Relaxed surfaces of Hf4ZnN2 (Cmcm)

Miller indices refer to the conventional cell with roughly a = 3.3 Å, b = 11.1 Å, c = 11.5 Å. A slab's termination, or an adsorbate's site, needn't be the most stable one. Unless it was free, the lattice is the bulk crystal's, which may come from another functional.

A (130) slab (40 Hf, 20 N and 10 Zn atoms), relaxed in r2SCAN+rVV10:
70
Lattice="7.3966 0 0 0 11.3812 0 0 0 26.4347" pbc="T T F"
Zn 7.246 8.536 7.26
Hf 2.494 8.536 7.775
Hf 5.188 6.898 7.915
Hf 5.188 10.174 7.915
N 3.043 6.405 8.079
N 3.043 10.666 8.079
N 5.978 0.715 8.483
N 5.978 4.976 8.483
Hf 0.793 5.738 8.495
Hf 0.793 11.334 8.495
Zn 1.666 2.845 8.785
Hf 3.838 1.204 8.867
Hf 3.838 4.486 8.867
Hf 6.429 2.845 8.95
Hf 0.341 8.536 10
Zn 5.092 8.536 10.001
Hf 2.97 6.911 10.303
Hf 2.97 10.161 10.303
N 0.774 6.377 10.543
N 0.774 10.695 10.543
Hf 5.989 0.003 10.793
Hf 5.989 5.688 10.793
N 3.812 0.712 11.025
N 3.812 4.979 11.025
Hf 1.644 1.264 11.236
Hf 1.644 4.427 11.236
Hf 4.302 2.845 11.404
Zn 6.895 2.845 11.585
Zn 2.876 8.536 12.447
Hf 5.52 8.536 12.599
Hf 0.742 6.899 12.67
Hf 0.742 10.173 12.67
N 5.982 6.389 12.992
N 5.982 10.683 12.992
Hf 3.789 0 13.217
Hf 3.789 5.691 13.217
N 1.597 0.698 13.443
N 1.597 4.992 13.443
Hf 6.837 1.208 13.764
Hf 2.058 2.845 13.836
Hf 6.837 4.482 13.764
Zn 4.703 2.845 13.987
Zn 0.683 8.536 14.85
Hf 3.276 8.536 15.031
Hf 5.934 6.954 15.199
Hf 5.934 10.118 15.199
N 3.766 6.402 15.409
N 3.766 10.67 15.409
Hf 1.59 5.694 15.642
Hf 1.59 11.378 15.642
N 6.804 0.687 15.891
N 6.804 5.004 15.891
Hf 4.608 1.22 16.132
Hf 4.608 4.47 16.132
Zn 2.486 2.845 16.434
Hf 7.237 2.845 16.435
Hf 1.15 8.536 17.484
Hf 3.741 6.895 17.568
Zn 5.912 8.536 17.649
Hf 3.741 10.177 17.568
Hf 6.786 0.047 17.94
Hf 6.786 5.644 17.94
N 1.6 6.405 17.952
N 1.6 10.667 17.952
N 4.536 0.715 18.355
N 4.536 4.976 18.355
Hf 2.39 1.208 18.52
Hf 2.39 4.483 18.52
Hf 5.084 2.845 18.66
Zn 0.332 2.845 19.174

A (001) slab (8 Hf, 4 N and 2 Zn atoms), relaxed in r2SCAN+rVV10 with the first 5 atoms held:
14
Lattice="3.2943 0 0 1.6471 5.5038 0 0 0 24.7568" pbc="T T F"
Zn 3.294 1.22 11.566
Hf 3.294 4.657 11.566
Hf 1.647 2.62 13.191
N 3.294 4.039 13.716
Hf 0 0 14.411
Hf 3.294 2.878 7.527
N 1.647 1.483 7.995
Hf 3.294 0.045 8.748
N 3.294 4.026 9.366
Hf 1.647 2.653 9.959
N 1.647 1.504 15.062
Hf 3.294 2.951 15.709
Hf 1.647 0.685 17.05
Zn 1.647 3.873 17.736

A (023) slab (64 Hf, 32 N and 16 Zn atoms), relaxed in r2SCAN+rVV10:
112
Lattice="6.5886 0 0 1.6471 20.0539 0 0 0 27.4943" pbc="T T F"
Hf 1.648 16.914 7.846
Hf 3.295 2.092 7.916
Hf 3.211 19.649 7.914
Hf 6.673 19.649 7.913
Hf 6.588 2.178 7.953
Hf 3.294 6.181 8.458
Hf 6.589 6.158 8.462
N 1.643 7.529 8.739
N 4.946 7.53 8.736
Zn 1.688 4.022 8.874
Zn 4.901 4.023 8.875
Zn 1.647 14.215 8.875
N 3.235 17.662 8.949
Zn 4.942 14.151 8.999
N 6.649 17.661 8.951
N 3.295 0.419 9.199
N 6.589 0.476 9.25
Hf 6.588 9.046 9.339
Hf 3.295 9.053 9.343
N 1.645 10.598 9.325
N 4.944 10.595 9.338
Hf 3.284 12.077 9.648
Hf 6.598 12.075 9.647
Hf 4.943 18.446 10.041
Hf 3.259 15.859 10.323
Hf 6.625 15.858 10.327
Hf 1.647 18.612 10.263
Hf 1.659 1.294 10.614
Hf 4.93 1.295 10.613
Hf 3.293 4.126 11.04
Hf 6.589 4.116 11.016
Hf 1.642 6.729 10.954
Hf 4.947 6.726 10.952
Hf 1.657 10.536 11.605
Hf 4.931 10.536 11.604
N 3.296 12.008 11.883
N 6.587 12 11.868
N 3.295 2.109 12.022
N 6.589 2.105 12.018
Zn 3.297 8.432 12.143
Zn 6.586 8.447 12.152
Hf 1.642 13.591 12.193
Hf 4.946 13.574 12.203
N 1.647 5.014 12.316
N 4.942 5.013 12.317
Zn 3.385 18.721 12.283
Zn 6.498 18.717 12.287
N 3.293 15.169 12.443
N 6.59 15.175 12.45
Hf 4.936 16.618 12.802
Hf 1.652 16.669 12.815
Hf 1.637 3.002 13.223
Hf 4.952 3.002 13.22
Hf 6.588 0.358 13.416
Hf 3.295 0.42 13.466
Hf 6.589 5.83 13.742
Hf 3.294 5.837 13.752
Hf 6.588 11.247 14.029
Hf 3.295 11.309 14.079
Hf 1.657 8.666 14.272
Hf 4.931 8.665 14.274
Hf 3.29 15.052 14.68
Hf 6.594 15.103 14.692
N 4.94 16.546 15.044
N 1.649 16.552 15.052
N 1.648 6.653 15.178
N 4.941 6.654 15.178
Zn 1.556 13 15.211
Zn 5.032 13.004 15.208
Zn 3.297 3.221 15.343
Hf 3.299 18.13 15.301
Hf 6.584 18.147 15.291
Zn 6.586 3.235 15.351
N 3.294 9.562 15.476
N 6.588 9.558 15.472
N 1.646 19.713 15.611
N 4.943 19.721 15.626
Hf 1.638 1.131 15.889
Hf 4.951 1.131 15.89
Hf 1.652 4.938 16.54
Hf 4.936 4.941 16.543
Hf 6.589 7.541 16.454
Hf 3.293 7.551 16.478
Hf 1.636 10.373 16.88
Hf 4.952 10.372 16.881
Hf 3.295 13.109 17.232
Hf 1.682 15.862 17.171
Hf 4.905 15.863 17.168
Hf 6.587 13.275 17.453
Hf 1.657 19.644 17.846
Hf 4.932 19.646 17.847
N 1.649 1.069 18.17
N 4.939 1.072 18.157
Hf 3.295 2.621 18.156
Hf 6.588 2.614 18.152
N 3.294 11.191 18.244
N 6.588 11.248 18.295
N 1.707 14.059 18.546
N 4.881 14.06 18.543
Zn 6.588 17.57 18.495
Zn 1.607 7.645 18.621
Zn 4.982 7.644 18.62
Zn 3.295 17.506 18.619
N 1.651 4.138 18.755
N 4.937 4.137 18.758
Hf 3.294 5.509 19.033
Hf 6.589 5.486 19.037
Hf 3.295 9.489 19.542
Hf 6.588 9.575 19.578
Hf 1.731 12.072 19.58
Hf 4.857 12.072 19.581
Hf 3.293 14.807 19.648

A (131) slab (40 Hf, 20 N and 10 Zn atoms), relaxed in r2SCAN+rVV10 with the first 21 atoms held:
70
Lattice="7.3966 0 0 2.2008 11.6422 0 0 0 26.5939" pbc="T T F"
N 3.005 4.315 11.189
Zn 6.103 2.094 11.292
Hf 0.849 3.743 11.351
Hf 2.146 9.527 11.522
N 7.386 9.982 11.905
Hf 5.196 10.61 12.293
N 3.005 11.238 12.68
Hf 6.045 0.051 13.063
Hf 7.341 5.835 13.235
Zn 2.088 7.484 13.293
N 5.186 5.263 13.396
Hf 4.725 7.451 13.445
Hf 1.265 1.61 13.537
Hf 2.995 4.531 13.491
N 0.804 3.799 13.586
Zn 3.902 1.578 13.688
Hf 6.045 3.227 13.747
Hf 7.341 9.011 13.919
N 5.186 9.466 14.301
Hf 2.995 10.094 14.689
N 8.201 10.722 15.077
Hf 7.18 0.035 7.771
N 5.264 0.759 8.042
Hf 3.188 1.025 8.248
Zn 6.438 8.536 8.291
Hf 4.359 6.815 8.526
Zn 0.916 2.633 8.589
N 2.23 6.29 8.583
N 5.169 4.86 8.721
Hf 1.675 8.429 8.711
Hf 5.677 2.727 8.817
Hf 7.403 5.583 8.887
Hf 3.029 4.233 8.979
Hf 4.317 10.044 9.098
N 2.136 10.507 9.525
Hf 7.382 11.128 9.981
N 3.017 0.112 10.253
Hf 0.894 0.605 10.642
Hf 2.181 6.344 10.875
Zn 4.293 8.032 10.891
N 7.379 5.78 11.021
Hf 6.945 7.995 10.957
Hf 3.492 2.141 11.146
Hf 5.195 5.056 11.125
Hf 6.028 11.194 15.402
Hf 5.16 5.35 15.662
Zn 7.307 6.975 15.664
Hf 0.781 4.025 15.849
N 2.965 4.766 15.767
Hf 2.547 6.937 15.796
N 5.997 3.288 15.947
Hf 6.438 1.06 16.031
Zn 1.692 1.055 16.072
Hf 3.806 2.736 16.071
Hf 5.16 8.488 16.384
N 2.996 8.943 16.749
Hf 8.142 9.566 17.116
N 5.975 10.32 17.429
Hf 3.87 10.708 17.826
Hf 2.912 4.815 17.976
Hf 5.952 3.495 18.088
Hf 4.284 0.656 18.222
Hf 7.657 6.366 18.201
N 8.193 4.222 18.273
Zn 5.044 6.324 18.287
Hf 1.613 2.249 18.435
N 3.738 2.788 18.355
Zn 6.941 0.552 18.685
Hf 2.892 7.97 18.689
N 8.338 8.205 18.741
